Relaxed point defects in MgCuPt2 (P4/mmm)

Each is one defect in a periodic cell, named by the atoms that it adds and removes. Nearby atoms may have rearranged, and its site needn't be the most stable one. Unless it was free, the lattice is the bulk crystal's, which may come from another functional.

One Mg vacancy (Cu16Mg15Pt32), relaxed in r2SCAN:
63
Lattice="0 -7.9265 7.3104 -7.9265 0 7.3104 -15.8529 -15.8529 14.6208" pbc="T T T"
Mg -3.963 -3.963 3.655
Mg 0 -3.963 3.655
Mg -3.963 0 3.655
Pt -3.957 -5.946 5.486
Pt -5.946 -3.957 5.486
Pt -1.981 -3.969 5.486
Pt -3.969 -1.981 5.486
Mg -7.926 -7.926 7.31
Mg -3.948 -7.926 7.31
Cu -1.945 -5.982 7.31
Cu -5.942 -5.942 7.31
Mg -3.963 -3.963 7.31
Mg -7.926 -3.948 7.31
Cu -5.982 -1.945 7.31
Pt -5.941 -7.926 9.128
Pt -7.926 -5.941 9.128
Pt -3.957 -5.946 9.134
Pt -5.946 -3.957 9.134
Mg -7.926 -7.926 10.949
Mg -11.89 -11.89 10.966
Mg -7.926 -11.89 10.966
Cu -9.902 -9.902 10.967
Cu -5.951 -9.902 10.967
Mg -11.89 -7.926 10.966
Cu -9.902 -5.951 10.967
Cu -5.951 -5.951 10.967
Pt -11.895 -13.872 12.797
Pt -7.926 -13.868 12.803
Pt -13.872 -11.895 12.797
Pt -9.907 -11.884 12.797
Pt -11.884 -9.907 12.797
Pt -7.926 -9.868 12.817
Pt -13.868 -7.926 12.803
Pt -9.868 -7.926 12.817
Pt -5.985 -7.926 12.817
Pt -7.926 -5.985 12.817
Mg -11.905 -15.853 14.621
Cu -13.908 -13.908 14.621
Cu -9.911 -13.868 14.621
Mg -15.853 -11.905 14.621
Mg -11.89 -11.89 14.621
Cu -13.868 -9.911 14.621
Cu -9.871 -9.871 14.621
Pt -15.853 -17.795 16.425
Pt -17.795 -15.853 16.425
Pt -13.911 -15.853 16.425
Pt -9.912 -15.853 16.438
Pt -15.853 -13.911 16.425
Pt -11.895 -13.872 16.445
Pt -13.872 -11.895 16.445
Pt -9.907 -11.884 16.445
Pt -15.853 -9.912 16.438
Pt -11.884 -9.907 16.445
Cu -17.828 -17.828 18.274
Cu -13.878 -17.828 18.274
Mg -15.853 -15.853 18.293
Cu -17.828 -13.878 18.274
Cu -13.878 -13.878 18.274
Pt -15.853 -17.838 20.114
Pt -17.838 -15.853 20.114
Cu -17.838 -17.838 21.931
Pt -17.834 -19.822 23.755
Pt -19.822 -17.834 23.755
